Relaxed crystal structures

AgMg2GaSe4 (Pmn21), relaxed in HSE06:
{"group": "Pmn2_1", "cell": {"a": 8.486, "b": 7.133, "c": 6.831}, "sites": [["Mg", "4b", 0.2478, 0.3268, 0], ["Ag", "2a", 0, 0.1594, 0.4999], ["Ga", "2a", 0, 0.8224, -0.0015], ["Se", "4b", 0.2657, 0.3309, 0.378], ["Se", "2a", 0, 0.1452, 0.8913], ["Se", "2a", 0, 0.8114, 0.3524]]}

AgMg6GaSe8 (Cm), relaxed in HSE06:
{"group": "Cm", "cell": {"a": 14.565, "b": 8.412, "c": 6.846, "beta": 89.83}, "sites": [["Ag", "2a", 0, 0, 0], ["Mg", "2a", 0.4978, 0, -0.0118], ["Mg", "4b", 0.2509, 0.2467, -0.0184], ["Ga", "2a", 0.1673, 0, 0.4983], ["Mg", "2a", 0.6653, 0, 0.4972], ["Mg", "4b", 0.4209, 0.2457, 0.5035], ["Se", "2a", 0.0095, 0, 0.3866], ["Se", "2a", 0.5021, 0, 0.3664], ["Se", "4b", 0.2481, 0.2384, 0.3701], ["Se", "2a", 0.1688, 0, 0.8486], ["Se", "2a", 0.6672, 0, 0.8721], ["Se", "4b", 0.415, 0.2454, 0.8714]]}

AgMg6GaS8 (Cm), relaxed in HSE06:
{"group": "Cm", "cell": {"a": 13.872, "b": 8.012, "c": 6.5, "beta": 89.75}, "sites": [["Ag", "2a", 0, 0, 0], ["Mg", "2a", 0.4989, 0, -0.0122], ["Mg", "4b", 0.2514, 0.2469, -0.0183], ["Ga", "2a", 0.1683, 0, 0.4979], ["Mg", "2a", 0.666, 0, 0.496], ["Mg", "4b", 0.4216, 0.246, 0.5014], ["S", "2a", 0.0113, 0, 0.391], ["S", "2a", 0.503, 0, 0.3666], ["S", "4b", 0.2483, 0.2375, 0.3709], ["S", "2a", 0.1712, 0, 0.8462], ["S", "2a", 0.6682, 0, 0.8716], ["S", "4b", 0.4148, 0.2429, 0.8696]]}

LiMg4InS6 (C2/m), relaxed in HSE06:
{"group": "C2/m", "cell": {"a": 6.403, "b": 11.11, "c": 6.398, "beta": 109.29}, "sites": [["Li", "2a", 0, 0, 0], ["Mg", "4g", 0, 0.3342, 0], ["Mg", "4h", 0, 0.1685, 0.5], ["In", "2d", 0, 0.5, 0.5], ["S", "4i", 0.2537, 0, 0.7443], ["S", "8j", 0.2467, 0.3307, 0.7503]]}

LiMg14InS16 (I4/mmm), relaxed in HSE06:
{"group": "I4/mmm", "cell": {"a": 10.427, "c": 10.409}, "sites": [["In", "2a", 0, 0, 0], ["Li", "2b", 0, 0, 0.5], ["Mg", "4c", 0, 0.5, 0], ["Mg", "8h", 0.254, 0.254, 0], ["Mg", "16n", 0, 0.251, 0.2538], ["S", "4e", 0, 0, 0.2458], ["S", "8i", 0.2503, 0, 0], ["S", "8j", 0.2457, 0.5, 0], ["S", "4d", 0, 0.5, 0.25], ["S", "8f", 0.25, 0.25, 0.25]]}

LiMg14GaS16 (I4/mmm), relaxed in HSE06:
{"group": "I4/mmm", "cell": {"a": 10.374, "c": 10.361}, "sites": [["Ga", "2a", 0, 0, 0], ["Li", "2b", 0, 0, 0.5], ["Mg", "4c", 0, 0.5, 0], ["Mg", "8h", 0.2523, 0.2523, 0], ["Mg", "16n", 0, 0.2501, 0.2521], ["S", "4e", 0, 0, 0.2321], ["S", "8i", 0.2429, 0, 0], ["S", "8j", 0.2468, 0.5, 0], ["S", "4d", 0, 0.5, 0.25], ["S", "8f", 0.25, 0.25, 0.25]]}

NaMg14GaS16 (I4/mmm), relaxed in HSE06:
{"group": "I4/mmm", "cell": {"a": 10.428, "c": 10.38}, "sites": [["Ga", "2a", 0, 0, 0], ["Na", "2b", 0, 0, 0.5], ["Mg", "4c", 0, 0.5, 0], ["Mg", "8h", 0.2514, 0.2514, 0], ["Mg", "16n", 0, 0.2513, 0.2513], ["S", "4e", 0, 0, 0.2297], ["S", "8i", 0.2421, 0, 0], ["S", "8j", 0.2398, 0.5, 0], ["S", "4d", 0, 0.5, 0.25], ["S", "8f", 0.25, 0.25, 0.25]]}

AgMg6ScS8 (Fm-3m), relaxed in HSE06:
{"group": "Fm-3m", "cell": {"a": 10.498}, "sites": [["Sc", "4a", 0, 0, 0], ["Ag", "4b", 0.5, 0.5, 0.5], ["Mg", "24d", 0, 0.25, 0.25], ["S", "8c", 0.25, 0.25, 0.25], ["S", "24e", 0.2432, 0, 0]]}

LiMg14InSe2S14 (P4/mmm), relaxed in HSE06:
{"group": "P4/mmm", "cell": {"a": 7.416, "c": 10.497}, "sites": [["In", "1a", 0, 0, 0], ["Li", "1b", 0, 0, 0.5], ["Mg", "1c", 0.5, 0.5, 0], ["Mg", "1d", 0.5, 0.5, 0.5], ["Mg", "2f", 0, 0.5, 0], ["Mg", "2e", 0, 0.5, 0.5], ["Mg", "8r", 0.2459, 0.2459, 0.2571], ["S", "4j", 0.2496, 0.2496, 0], ["S", "4k", 0.2516, 0.2516, 0.5], ["S", "2g", 0, 0, 0.244], ["Se", "2h", 0.5, 0.5, 0.2457], ["S", "4i", 0, 0.5, 0.2479]]}

LiMg14InSeS15 (P4mm), relaxed in HSE06:
{"group": "P4mm", "cell": {"a": 7.393, "c": 10.455}, "sites": [["In", "1a", 0, 0, -0.0028], ["Li", "1a", 0, 0, 0.5035], ["Mg", "1b", 0.5, 0.5, -0.0066], ["Mg", "1b", 0.5, 0.5, 0.5045], ["Mg", "2c", 0.5, 0, 0.0007], ["Mg", "2c", 0.5, 0, 0.5006], ["Mg", "4d", 0.2467, 0.2467, 0.2574], ["Mg", "4d", 0.2502, 0.2502, 0.744], ["S", "4d", 0.2507, 0.2507, -0.0008], ["S", "4d", 0.2521, 0.2521, 0.5011], ["S", "1a", 0, 0, 0.2423], ["S", "1a", 0, 0, 0.7549], ["Se", "1b", 0.5, 0.5, 0.2444], ["S", "1b", 0.5, 0.5, 0.7536], ["S", "2c", 0.5, 0, 0.2484], ["S", "2c", 0.5, 0, 0.7527]]}

LiMg14InSeS15 (P2/m), relaxed in HSE06:
{"group": "P2/m", "cell": {"a": 9.051, "b": 7.396, "c": 10.443, "beta": 125.23}, "sites": [["In", "1a", 0, 0, 0], ["Li", "1c", 0, 0, 0.5], ["Mg", "1b", 0, 0.5, 0], ["Mg", "1f", 0, 0.5, 0.5], ["Mg", "2m", 0.5094, 0, 0.255], ["Mg", "2n", 0.5141, 0.5, 0.2521], ["Mg", "4o", 0.2457, 0.246, 0.3773], ["Mg", "4o", 0.251, 0.2507, 0.8722], ["S", "4o", 0.2515, 0.2508, 0.1249], ["S", "4o", 0.25, 0.251, 0.6263], ["S", "2m", -0.0006, 0, 0.2442], ["S", "2n", -0.0015, 0.5, 0.2479], ["S", "1g", 0.5, 0, 0.5], ["S", "1d", 0.5, 0, 0], ["S", "1e", 0.5, 0.5, 0], ["Se", "1h", 0.5, 0.5, 0.5]]}

LiMg14InSeS15 (Amm2), relaxed in HSE06:
{"group": "Amm2", "cell": {"a": 7.399, "b": 14.793, "c": 10.426}, "sites": [["In", "2a", 0, 0, -0.0023], ["Li", "2a", 0, 0, 0.5075], ["Se", "2a", 0, 0, 0.2488], ["S", "2a", 0, 0, 0.7552], ["Mg", "2b", 0.5, 0, 0.0003], ["Mg", "2b", 0.5, 0, 0.4996], ["S", "2b", 0.5, 0, 0.2484], ["S", "2b", 0.5, 0, 0.7514], ["Mg", "4d", 0, 0.255, -0.0001], ["Mg", "4e", 0.5, 0.2561, 0.0003], ["S", "4d", 0, 0.2509, 0.25], ["S", "4e", 0.5, 0.2506, 0.2501], ["Mg", "8f", 0.2561, 0.1283, 0.2539], ["Mg", "8f", 0.251, 0.1253, 0.7464], ["S", "8f", 0.2526, 0.1267, -0.0009], ["S", "8f", 0.2527, 0.1257, 0.5008]]}

LiMg14InSeS15 (Cm), relaxed in HSE06:
{"group": "Cm", "cell": {"a": 8.039, "b": 8.044, "c": 22.667, "beta": 89.93}, "sites": [["In", "2a", 0.9975, 0, -0.0011], ["Li", "2a", 0.5129, 0, -0.0039], ["Se", "2a", 0.2616, 0, 0.0625], ["S", "2a", 0.7481, 0, 0.0633], ["Mg", "4b", 0.2511, 0.2571, 0.1284], ["S", "4b", 0.0011, 0.251, 0.1906], ["Mg", "2a", 0.0024, 0, 0.2524], ["Mg", "2a", 0.4997, 0, 0.2531], ["S", "2a", 0.2503, 0, 0.3152], ["S", "2a", 0.7512, 0, 0.3144], ["Mg", "4b", 0.2506, 0.2506, 0.3769], ["S", "4b", 0.0003, 0.25, 0.439], ["Mg", "2a", 0.0002, 0, 0.5012], ["Mg", "2a", 0.5, 0, 0.5011], ["S", "2a", 0.25, 0, 0.5632], ["S", "2a", 0.7498, 0, 0.5632], ["Mg", "4b", 0.2497, 0.25, 0.6254], ["S", "4b", -0.0006, 0.2494, 0.6874], ["Mg", "2a", -0.0012, 0, 0.75], ["Mg", "2a", 0.4997, 0, 0.7491], ["S", "2a", 0.2505, 0, 0.8113], ["S", "2a", 0.7475, 0, 0.8119], ["Mg", "4b", 0.2488, 0.249, 0.8737], ["S", "4b", -0.0015, 0.2511, 0.9356]]}
